Relaxed surfaces of ZnSnTiWRu4 (P4/mmm)

Miller indices refer to the conventional cell with roughly a = 4.4 Å, c = 6.2 Å. A slab's termination, or an adsorbate's site, needn't be the most stable one. Unless it was free, the lattice is the bulk crystal's, which may come from another functional.

A (100) slab (12 Ru, 3 Sn, 3 Ti, 3 W and 3 Zn atoms), relaxed in r2SCAN with the first 8 atoms held:
24
Lattice="4.374 0 0 0 6.1293 0 0 0 25.675" pbc="T T F"
Zn 0 0 11.744
Ru 2.187 1.515 11.744
W 0 3.065 11.744
Ru 2.187 4.614 11.744
Ti 2.187 0 13.931
Ru 0 1.515 13.931
Sn 2.187 3.065 13.931
Ru 0 4.614 13.931
Zn 0 0 7.177
Ru 2.187 1.487 7.431
Ru 2.187 4.642 7.431
W 0 3.065 7.523
Ti 2.187 0 9.497
Ru 0 1.496 9.533
Ru 0 4.633 9.533
Sn 2.187 3.065 9.56
Zn 0 0 16.075
Ru 2.187 1.537 16.142
Ru 2.187 4.592 16.142
W 0 3.065 16.203
Ti 2.187 0 18.141
Ru 0 1.554 18.157
Ru 0 4.575 18.157
Sn 2.187 3.065 18.702

A (112) slab (20 Ru, 5 Sn, 5 Ti, 5 W and 5 Zn atoms), relaxed in r2SCAN:
40
Lattice="6.1858 0 0 0 8.7081 0 0 0 23.4718" pbc="T T F"
Sn 3.093 2.152 6.837
Zn 3.093 6.518 7.299
Ru 1.582 0.006 7.469
Ru 4.604 0.006 7.469
Ru 1.602 4.309 7.511
Ru 4.584 4.309 7.511
Ti 0 6.374 7.504
W 0 2.288 7.6
W 3.093 8.682 9.444
Ru 1.579 2.159 9.549
Ru 4.607 2.159 9.549
Ti 3.093 4.283 9.546
Ru 1.547 6.467 9.538
Ru 4.639 6.467 9.538
Zn 0 4.324 9.607
Sn 0 8.657 9.566
Ti 0 2.117 11.736
Zn 3.093 2.117 11.736
Ru 1.55 4.277 11.742
Ru 4.636 4.277 11.742
W 0 6.471 11.736
Sn 3.093 6.471 11.736
Ru 1.55 8.666 11.73
Ru 4.636 8.666 11.73
Ru 1.579 2.075 13.922
Ru 4.607 2.075 13.922
Sn 0 4.286 13.906
Ru 1.547 6.475 13.934
Ru 4.639 6.475 13.934
Zn 0 8.619 13.865
Ti 3.093 8.66 13.926
W 3.093 4.26 14.028
W 0 1.946 15.871
Ru 1.582 4.228 16.003
Ru 4.604 4.228 16.003
Ti 0 6.568 15.968
Ru 1.602 8.633 15.96
Ru 4.584 8.633 15.96
Zn 3.093 6.424 16.173
Sn 3.093 2.082 16.634

A (111) slab (32 Ru, 8 Sn, 8 Ti, 8 W and 8 Zn atoms), relaxed in r2SCAN:
64
Lattice="6.1858 0 0 0 13.7308 0 0 0 25.785" pbc="T T F"
Zn 0 13.637 7.478
Ti 3.093 13.403 7.588
Sn 0 9.411 8.234
Ru 1.504 11.672 8.211
Ru 4.681 11.672 8.211
Sn 3.093 2.705 8.263
Ru 1.561 4.848 8.334
Ru 4.625 4.848 8.334
W 0 3.005 8.892
W 3.093 9.719 8.931
Ru 1.577 0.764 9.375
Ru 4.609 0.764 9.375
Ru 1.524 7.525 9.451
Ru 4.661 7.525 9.451
Ti 0 12.323 10.133
Ti 3.093 5.451 10.202
Zn 3.093 12.392 10.178
Zn 0 5.522 10.262
Ru 1.58 3.401 10.831
Ru 4.606 3.401 10.831
Ru 1.516 10.266 10.791
Ru 4.67 10.266 10.791
W 0 8.185 11.372
Sn 0 1.313 11.5
W 3.093 1.357 11.455
Sn 3.093 8.151 11.498
Ru 1.548 12.994 12.212
Ru 4.638 12.994 12.212
Ru 1.549 6.109 12.269
Ru 4.637 6.109 12.269
Ti 0 4.085 12.916
Zn 3.093 4.071 12.916
Ti 3.093 10.938 12.869
Zn 0 10.952 12.869
Ru 1.544 8.914 13.516
Ru 4.641 8.914 13.516
Ru 1.545 2.028 13.573
Ru 4.641 2.028 13.573
Sn 0 6.872 14.287
W 0 13.665 14.33
Sn 3.093 13.71 14.285
W 3.093 6.838 14.413
Ru 1.577 4.757 14.994
Ru 4.609 4.757 14.994
Ru 1.513 11.622 14.954
Ru 4.673 11.622 14.954
Zn 3.093 9.501 15.523
Zn 0 2.63 15.607
Ti 0 9.571 15.583
Ti 3.093 2.7 15.652
Ru 1.568 7.498 16.334
Ru 4.617 7.498 16.334
Ru 1.516 0.528 16.41
Ru 4.67 0.528 16.41
W 0 5.304 16.854
W 3.093 12.018 16.893
Ru 1.532 10.175 17.451
Ru 4.653 10.175 17.451
Sn 0 12.318 17.522
Ru 1.588 3.351 17.574
Ru 4.597 3.351 17.574
Sn 3.093 5.611 17.551
Ti 0 1.62 18.197
Zn 3.093 1.386 18.307

A (113) slab (56 Ru, 14 Sn, 14 Ti, 14 W and 14 Zn atoms), relaxed in r2SCAN:
112
Lattice="6.1858 0 0 0 22.2406 0 0 0 26.6731" pbc="T T F"
Zn 0 0.072 7.452
Ti 3.093 0.081 7.553
Sn 3.093 15.647 7.585
Sn 0 4.33 7.72
Ru 1.529 2.109 7.949
Ru 4.657 2.109 7.949
Ru 1.608 13.482 7.911
Ru 4.577 13.482 7.911
W 3.093 4.349 8.517
W 0 15.474 8.479
Ru 1.489 6.324 8.798
Ru 4.697 6.324 8.798
Ru 1.567 17.48 8.775
Ru 4.619 17.48 8.775
Zn 3.093 19.629 8.944
Zn 0 8.521 8.959
Ti 3.093 8.353 9.144
Ti 0 19.559 9.083
Ru 1.571 21.733 9.45
Ru 4.615 21.733 9.45
Ru 1.564 10.586 9.491
Ru 4.622 10.586 9.491
Sn 0 12.721 9.818
W 3.093 12.837 9.78
W 0 1.749 9.908
Sn 3.093 1.671 10.023
Ru 1.507 3.85 10.407
Ru 4.679 3.85 10.407
Ru 1.58 14.972 10.353
Ru 4.606 14.972 10.353
Ti 3.093 17.047 10.742
Ti 0 5.927 10.8
Zn 0 17.106 10.832
Zn 3.093 5.955 10.866
Ru 1.548 8.077 11.171
Ru 4.638 8.077 11.171
Ru 1.543 19.239 11.166
Ru 4.642 19.239 11.166
W 0 10.226 11.492
Sn 3.093 10.251 11.59
Sn 0 21.382 11.618
W 3.093 21.344 11.659
Ru 1.538 12.391 12.021
Ru 4.648 12.391 12.021
Ru 1.534 1.262 12.118
Ru 4.652 1.262 12.118
Ti 0 14.491 12.413
Zn 3.093 14.497 12.486
Zn 0 3.383 12.57
Ti 3.093 3.374 12.556
Ru 1.543 16.624 12.908
Ru 4.643 16.624 12.908
Ru 1.546 5.5 12.955
Ru 4.64 5.5 12.955
Sn 0 7.648 13.337
W 3.093 7.648 13.337
W 0 18.768 13.337
Sn 3.093 18.768 13.337
Ru 1.546 9.797 13.718
Ru 4.64 9.797 13.718
Ru 1.543 20.913 13.765
Ru 4.643 20.913 13.765
Zn 0 11.914 14.103
Ti 3.093 11.922 14.117
Zn 3.093 0.799 14.187
Ti 0 0.806 14.26
Ru 1.534 14.035 14.555
Ru 4.652 14.035 14.555
Ru 1.538 2.906 14.652
Ru 4.648 2.906 14.652
W 3.093 16.193 15.014
Sn 3.093 5.045 15.083
Sn 0 16.155 15.055
W 0 5.07 15.181
Ru 1.548 7.22 15.502
Ru 4.638 7.22 15.502
Ru 1.543 18.297 15.507
Ru 4.642 18.297 15.507
Zn 3.093 9.341 15.807
Zn 0 20.431 15.841
Ti 0 9.37 15.873
Ti 3.093 20.49 15.931
Ru 1.58 0.325 16.32
Ru 4.606 0.325 16.32
Ru 1.507 11.447 16.266
Ru 4.679 11.447 16.266
Sn 3.093 13.626 16.65
W 0 13.547 16.765
W 3.093 2.459 16.893
Sn 0 2.575 16.855
Ru 1.564 4.71 17.182
Ru 4.622 4.71 17.182
Ru 1.571 15.804 17.223
Ru 4.615 15.804 17.223
Ti 3.093 6.943 17.53
Ti 0 17.978 17.59
Zn 0 6.776 17.714
Zn 3.093 17.908 17.729
Ru 1.489 8.973 17.875
Ru 4.697 8.973 17.875
Ru 1.567 20.057 17.898
Ru 4.619 20.057 17.898
W 3.093 10.948 18.156
W 0 22.062 18.195
Ru 1.529 13.188 18.724
Ru 4.657 13.188 18.724
Ru 1.608 1.814 18.762
Ru 4.577 1.814 18.762
Sn 0 10.967 18.953
Ti 3.093 15.215 19.12
Sn 3.093 21.89 19.088
Zn 0 15.224 19.222
